Relaxed surfaces of V5Sn (Cmmm)

Miller indices refer to the conventional cell with roughly a = 4.3 Å, b = 12.5 Å, c = 3.2 Å. A slab's termination, or an adsorbate's site, needn't be the most stable one. Unless it was free, the lattice is the bulk crystal's, which may come from another functional.

A (131) slab (5 Sn and 25 V atoms), relaxed in PBEsol:
30
Lattice="5.3545 0 0 0.1146 7.2938 0 0 0 23.4565" pbc="T T F"
Sn 0.919 5.858 6.94
V 4.429 0.916 7.514
V 0.075 3.153 7.524
V 3.566 6.066 7.49
V 2.592 3.448 7.569
V 1.781 1.1 7.651
V 3.512 2.046 9.472
V 1.727 4.605 9.47
V 0.835 2.168 9.618
Sn 4.423 4.63 9.564
V 2.699 6.991 9.57
V 5.393 7.129 9.589
V 1.623 0.673 11.616
Sn 2.563 3.282 11.728
V 5.24 3.282 11.728
V 0.811 5.686 11.694
V 4.314 0.879 11.763
V 3.503 5.892 11.841
V 4.29 4.397 13.839
Sn 0.703 1.935 13.892
V 5.202 6.73 13.868
V 2.541 6.868 13.886
V 3.398 1.96 13.986
V 1.613 4.519 13.984
V 3.344 5.464 15.805
V 2.533 3.117 15.888
V 5.05 3.412 15.933
V 0.696 5.649 15.942
V 1.559 0.499 15.967
Sn 4.207 0.707 16.516

A (010) slab (3 Sn and 15 V atoms), relaxed in PBEsol with the first 6 atoms held:
18
Lattice="3.1569 0 0 0 4.3249 0 0 0 31.1665" pbc="T T F"
V 1.578 2.162 13.49
V 0 0 13.738
V 0 2.162 15.404
V 1.578 0 15.651
V 0 0 17.676
Sn 1.578 2.162 17.676
V 1.578 0 7.416
V 0 2.162 7.547
V 0 0 9.194
V 1.578 2.162 9.408
V 0 2.162 11.44
Sn 1.578 0 11.479
V 1.578 0 19.698
V 0 2.162 19.941
V 0 0 21.618
V 1.578 2.162 21.832
V 0 2.162 23.652
Sn 1.578 0 24.017

A (111) slab (5 Sn and 25 V atoms), relaxed in PBEsol:
30
Lattice="5.3545 0 0 -1.7466 6.34 0 0 0 26.2344" pbc="T T F"
V 4.422 1.609 7.635
V 1.967 1.853 7.674
Sn -0.851 5.627 7.73
V 1.799 5.847 8.132
V 3.467 3.36 8.988
V 0.825 3.529 9.041
V 2.595 1.172 9.837
V -0.051 1.331 9.783
V -0.123 5.219 10.527
Sn 2.568 5.308 10.628
V 1.642 2.837 11.457
V 4.311 3.054 11.48
V 0.715 0.691 12.267
V 3.392 0.941 12.321
Sn 0.701 4.802 13.117
V 3.379 4.802 13.117
V -0.243 2.322 13.913
V 2.435 2.572 13.967
V 4.193 0.209 14.755
V 1.508 0.426 14.777
Sn -1.166 4.296 15.606
V 1.526 4.384 15.707
V 0.555 2.091 16.397
V 3.2 1.932 16.452
V 0.578 6.074 17.194
V 3.29 6.243 17.246
V -0.396 3.756 18.103
Sn 2.253 3.977 18.505
V 1.183 1.41 18.56
V 4.082 1.654 18.6

A (021) slab (10 Sn and 50 V atoms), relaxed in PBEsol:
60
Lattice="4.3249 0 0 0 13.9336 0 0 0 28.631" pbc="T T F"
V 0 2.188 7.39
V 2.162 4.361 8.048
V 0 11.217 8.099
Sn 0 6.292 8.335
V 0 9.044 8.363
Sn 2.162 13.214 8.36
V 2.162 1.956 8.49
V 0 3.577 9.162
V 2.162 10.418 9.177
V 0 1.02 9.635
V 2.162 8.026 9.578
V 2.162 5.519 10.033
V 0 12.398 10.053
V 2.162 2.993 10.637
V 0 9.926 10.618
V 2.162 0.543 11.047
V 0 7.538 11.005
Sn 0 4.862 11.511
Sn 2.162 11.795 11.502
V 0 2.067 11.898
V 2.162 9.021 11.902
V 2.162 6.625 12.414
V 0 13.573 12.418
V 2.162 4.103 12.915
V 0 11.059 12.919
V 2.162 1.57 13.391
V 0 8.532 13.394
V 0 6.132 13.948
V 2.162 13.098 13.922
Sn 0 3.389 14.313
Sn 2.162 10.358 14.318
V 0 0.65 14.709
V 2.162 7.616 14.683
V 2.162 5.216 15.237
V 0 12.178 15.24
V 2.162 2.688 15.712
V 0 9.644 15.716
V 2.162 0.175 16.213
V 0 7.123 16.217
V 0 4.727 16.729
V 2.162 11.681 16.733
Sn 0 1.953 17.129
Sn 2.162 8.885 17.12
V 2.162 6.21 17.626
V 0 13.205 17.584
V 2.162 3.822 18.013
V 0 10.755 17.994
V 2.162 1.35 18.578
V 0 8.229 18.598
V 2.162 12.728 18.996
V 0 5.722 19.053
V 0 3.329 19.454
V 2.162 10.171 19.469
V 0 11.792 20.141
Sn 0 0.534 20.271
V 2.162 4.704 20.268
Sn 2.162 7.456 20.295
V 2.162 2.53 20.532
V 0 9.387 20.583
V 2.162 11.56 21.241

A (021) slab (5 Sn and 25 V atoms), relaxed in PBEsol with the first 10 atoms held:
30
Lattice="4.3249 0 0 2.1624 6.9668 0 0 0 28.1415" pbc="T T F"
V 4.325 2.08 11.879
V 2.162 6.626 12.419
V 2.162 4.106 12.908
V 2.162 1.585 13.398
V 4.325 6.131 13.938
Sn 4.325 3.391 14.315
V 4.325 0.65 14.693
V 2.162 5.196 15.233
V 2.162 2.675 15.723
V 2.162 0.155 16.212
V 4.325 2.211 7.356
V 2.162 4.338 8.023
Sn 4.325 6.314 8.333
V 2.162 1.99 8.465
V 4.325 3.604 9.13
V 4.325 1.053 9.621
V 2.162 5.485 10.036
V 2.162 3.004 10.626
V 2.162 0.576 11.047
Sn 4.325 4.861 11.504
V 4.325 4.714 16.724
Sn 4.325 1.931 17.136
V 2.162 6.21 17.615
V 2.162 3.802 18.014
V 2.162 1.292 18.593
V 4.325 5.714 19.024
V 4.325 3.326 19.455
V 2.162 4.721 20.226
Sn 4.325 0.526 20.254
V 2.162 2.472 20.52

A (171) slab (8 Sn and 40 V atoms), relaxed in PBEsol:
48
Lattice="5.3545 0 0 -1.5174 10.8728 0 0 0 25.8005" pbc="T T F"
Sn 2.593 6.928 7.498
V 2.937 10.52 7.585
V 1.673 0.013 7.691
V -0.128 6.892 7.995
V 0.065 1.877 8.259
V 2.601 2.133 8.444
Sn 0.949 4.534 8.881
V 1.017 8.849 8.901
V 3.767 8.898 9.024
V 3.615 4.712 9.22
V 3.518 0.161 9.615
V 0.827 0.239 9.859
V -0.821 6.762 10.205
V 1.832 6.836 10.327
V 1.75 2.567 10.653
Sn 4.432 2.56 10.71
V 0.138 8.929 11.138
V 2.793 9.03 11.286
V 2.682 4.718 11.614
V 0.063 4.847 11.793
V 5.261 0.445 12.246
Sn 2.584 0.454 12.161
V 3.59 6.806 12.478
V 0.935 6.939 12.684
V 0.811 2.657 13.116
V 3.511 2.789 13.323
Sn -0.838 9.142 13.639
V 1.841 9.151 13.554
V 1.684 4.749 14.007
V 4.419 4.878 14.186
V 4.308 0.566 14.514
V 1.608 0.666 14.663
V -0.003 7.028 15.148
Sn 2.669 7.036 15.091
V -0.086 2.76 15.474
V 2.567 2.834 15.595
V 0.919 9.357 15.941
V 3.583 9.434 16.186
V 3.486 4.884 16.581
V 3.334 0.697 16.776
V 0.729 0.747 16.899
Sn 0.798 5.062 16.92
V -0.854 7.462 17.357
V 1.682 7.719 17.541
V 1.875 2.703 17.806
V 0.073 9.582 18.11
V 2.647 9.949 18.215
Sn 4.508 2.668 18.302

A (100) slab (5 Sn and 25 V atoms), relaxed in PBEsol:
30
Lattice="3.1569 0 0 0 12.421 0 0 0 23.2097" pbc="T T F"
Sn 1.578 6.21 7.084
V 0 0 7.23
V 0 3.9 7.447
V 0 8.521 7.447
V 1.578 1.954 7.455
V 1.578 10.467 7.455
V 1.578 4.185 9.417
V 0 6.21 9.402
V 1.578 8.236 9.417
Sn 1.578 0 9.459
V 0 2.227 9.452
V 0 10.194 9.452
V 0 0 11.605
V 1.578 2.022 11.605
V 0 3.948 11.605
Sn 1.578 6.21 11.605
V 0 8.473 11.605
V 1.578 10.399 11.605
Sn 1.578 0 13.751
V 0 2.227 13.757
V 1.578 4.185 13.792
V 0 6.21 13.807
V 1.578 8.236 13.792
V 0 10.194 13.757
V 1.578 1.954 15.755
V 0 3.9 15.762
V 0 8.521 15.762
V 1.578 10.467 15.755
V 0 0 15.979
Sn 1.578 6.21 16.126

A (130) slab (10 Sn and 50 V atoms), relaxed in PBEsol:
60
Lattice="3.1569 0 0 0 17.9617 0 0 0 29.5138" pbc="T T F"
V 0 17.507 7.452
V 0 15.113 7.598
V 0 6.148 7.714
Sn 1.578 1.615 8.488
Sn 1.578 10.586 8.571
V 1.578 4.751 8.887
V 1.578 7.619 8.876
V 1.578 13.696 8.889
V 1.578 16.569 8.944
V 0 3.154 10.15
V 0 12.154 10.161
V 0 6.289 10.29
V 0 9.075 10.347
V 0 15.259 10.293
V 0 0.154 10.447
V 1.578 1.755 11.68
V 1.578 10.734 11.674
Sn 1.578 4.627 11.791
V 1.578 7.693 11.809
Sn 1.578 13.625 11.804
V 1.578 16.678 11.86
V 0 9.354 13.038
V 0 0.371 13.086
V 0 6.224 13.263
V 0 15.202 13.3
V 0 3.101 13.414
V 0 12.072 13.406
V 1.578 4.845 14.735
Sn 1.578 7.815 14.734
V 1.578 1.794 14.779
V 1.578 10.776 14.761
V 1.578 13.826 14.753
Sn 1.578 16.786 14.78
V 0 3.539 16.099
V 0 12.529 16.108
V 0 9.399 16.214
V 0 0.415 16.251
V 0 6.268 16.427
V 0 15.247 16.476
Sn 1.578 2.012 17.723
V 1.578 7.923 17.654
Sn 1.578 10.977 17.71
V 1.578 16.908 17.704
V 1.578 4.885 17.834
V 1.578 13.867 17.84
V 0 6.486 19.067
V 0 0.351 19.224
V 0 9.342 19.221
V 0 15.526 19.167
V 0 3.486 19.364
V 0 12.447 19.353
V 1.578 1.888 20.627
V 1.578 8.032 20.569
V 1.578 10.905 20.625
V 1.578 16.982 20.638
Sn 1.578 14.015 20.943
Sn 1.578 5.024 21.026
V 0 0.492 21.8
V 0 9.488 21.916
V 0 7.094 22.062

A (130) slab (5 Sn and 25 V atoms), relaxed in PBEsol with the first 15 atoms held:
30
Lattice="3.1569 0 0 0 8.9808 0 0 0 29.3679" pbc="T T F"
V 1.578 1.724 11.734
Sn 1.578 4.686 11.766
V 1.578 7.648 11.799
V 0 0.401 13.116
V 0 6.248 13.262
V 0 3.115 13.407
V 1.578 4.848 14.724
V 1.578 1.792 14.79
Sn 1.578 7.81 14.757
V 0 3.525 16.106
V 0 0.391 16.252
V 0 6.239 16.398
Sn 1.578 1.953 17.748
V 1.578 7.972 17.715
V 1.578 4.916 17.78
V 0 8.51 7.415
V 0 6.12 7.549
Sn 1.578 1.587 8.507
V 1.578 4.664 8.855
V 1.578 7.569 8.897
V 0 3.145 10.163
V 0 6.241 10.213
V 0 0.113 10.457
V 0 6.585 19.123
V 0 0.367 19.282
V 0 3.516 19.297
V 1.578 1.937 20.65
V 1.578 8.046 20.669
Sn 1.578 5.074 20.882
V 0 0.564 21.84

A (351) slab (9 Sn and 45 V atoms), relaxed in PBEsol:
54
Lattice="7.2947 0 0 -2.8166 10.0233 0 0 0 25.1952" pbc="T T F"
V -0.385 2.075 7.639
V 2.117 1.233 7.911
Sn 3.199 5.344 7.858
V 4.691 0.666 8.055
V 4.065 9.773 8.456
V 5.697 4.495 8.615
Sn 1.763 7.948 8.748
V -0.972 8.873 8.809
V 0.755 3.688 8.864
V 3.269 2.908 8.989
V 4.447 7.233 9.549
V 5.657 2.182 9.652
V 0.765 1.328 9.912
V -0.6 6.378 9.912
V 1.791 5.579 10.171
Sn 3.337 0.548 10.332
V 4.305 4.741 10.632
V 3.015 9.729 10.744
V -0.653 3.94 11.034
V -1.909 8.976 11.066
V 0.53 8.109 11.321
Sn 1.976 3.192 11.468
V 2.932 7.324 11.731
V 4.55 2.386 12.007
V 5.249 6.499 12.127
V -0.414 1.574 12.285
V 1.998 0.745 12.598
Sn 0.59 5.757 12.598
V 1.594 9.94 12.91
V 3.225 5.015 13.068
V 3.925 9.127 13.188
V 5.542 4.189 13.464
Sn -0.797 8.321 13.727
V 0.65 3.405 13.874
V 3.088 2.537 14.129
V 1.832 7.574 14.161
V 5.459 1.785 14.451
V 4.17 6.772 14.563
Sn 0.66 0.942 14.863
V -0.611 5.935 15.024
V 3.231 0.162 15.283
V 1.78 5.136 15.283
V 2.817 9.332 15.543
V 4.027 4.28 15.646
V -2.09 8.606 16.206
V 0.425 7.825 16.331
V 2.152 2.641 16.386
Sn -0.583 3.566 16.447
V 2.777 7.018 16.58
V 4.409 1.741 16.74
V 6.6 0.825 17.14
V 1.879 0.258 17.285
Sn 5.275 6.169 17.337
V 1.564 9.439 17.556

A (110) slab (8 Sn and 40 V atoms), relaxed in PBEsol:
48
Lattice="6.3138 0 0 3.1569 6.5762 0 0 0 30.8975" pbc="T T F"
Sn 7.892 5.72 7.234
V 3.049 1.129 8.289
V 6.422 1.129 8.289
V 4.735 2.991 8.752
V 1.578 3.138 8.775
V 3.294 5.071 9.174
V 6.176 5.071 9.174
V 4.735 0.418 10.003
V 1.578 0.452 10.072
V 3.181 2.337 10.61
V 6.29 2.337 10.61
Sn 7.892 4.46 11.295
Sn 4.735 4.459 11.382
V 6.33 6.566 12.15
V 9.455 6.566 12.15
V 4.735 1.811 12.749
V 1.578 1.823 12.752
V 3.142 3.716 13.388
V 6.329 3.716 13.388
V 4.735 5.644 14.077
V 7.892 5.636 14.069
V 3.151 0.876 14.695
V 6.32 0.876 14.695
Sn 4.735 3.019 15.438
Sn 1.578 3.023 15.46
V 3.163 5.166 16.202
V 6.308 5.166 16.202
V 1.578 0.398 16.821
V 4.735 0.406 16.829
V 3.172 2.326 17.51
V 6.299 2.326 17.51
V 4.735 4.218 18.146
V 7.892 4.231 18.148
V 3.141 6.052 18.747
V 6.33 6.052 18.747
Sn 1.578 1.582 19.515
Sn 4.735 1.582 19.603
V 3.133 3.704 20.288
V 6.338 3.704 20.288
V 4.735 5.589 20.826
V 7.892 5.623 20.895
V 3.019 0.971 21.724
V 6.451 0.971 21.724
V 4.735 2.904 22.122
V 1.578 3.051 22.145
V 3.265 4.913 22.609
V 6.206 4.913 22.609
Sn 4.735 0.321 23.663

A (191) slab (9 Sn and 45 V atoms), relaxed in PBEsol with the first 24 atoms held:
54
Lattice="5.3545 0 0 0.3439 13.0473 0 0 0 25.563" pbc="T T F"
V 1.976 10.437 10.783
V 4.538 6.163 10.921
V 1.747 1.835 10.961
Sn 4.424 1.835 10.961
V 4.653 10.555 11.001
V 1.861 6.28 11.139
V 5.469 8.194 11.997
V 2.677 3.92 12.135
V 2.792 8.312 12.214
Sn 2.907 12.64 12.175
V 5.584 12.64 12.175
V 5.354 4.038 12.352
V 3.608 5.952 13.211
V 0.816 1.678 13.349
V 0.931 6.07 13.428
Sn 1.045 10.397 13.388
V 3.722 10.397 13.388
V 3.493 1.795 13.566
V 1.747 3.71 14.424
V 4.424 3.827 14.642
V 1.861 8.155 14.602
Sn 4.538 8.155 14.602
V 4.653 12.482 14.562
V 1.976 12.6 14.78
Sn 4.47 8.835 7.039
V 1.758 8.693 7.525
V 4.798 12.511 7.504
V 2.015 12.826 7.637
V 0.052 1.545 8.43
Sn 2.746 6.298 8.37
V 2.878 10.62 8.575
V 2.591 1.742 8.68
V 5.394 6.582 8.667
V 5.623 10.676 8.706
Sn 0.94 4.076 9.524
V 3.838 12.677 9.585
V 1.051 8.419 9.738
V 3.624 4.126 9.808
V 1.158 12.741 9.82
V 3.733 8.505 9.855
V 5.208 1.472 15.68
V 2.784 10.343 15.73
V 2.616 1.567 15.785
V 5.317 5.803 15.772
V 5.451 10.381 15.926
Sn 2.63 5.922 16.055
V 3.707 3.489 16.805
V 0.998 8.327 16.88
V 1.11 12.445 16.94
V 3.777 12.425 16.874
V 3.55 8.48 17.112
Sn 0.98 3.46 17.229
V 1.881 10.337 17.896
V 4.433 10.492 17.986
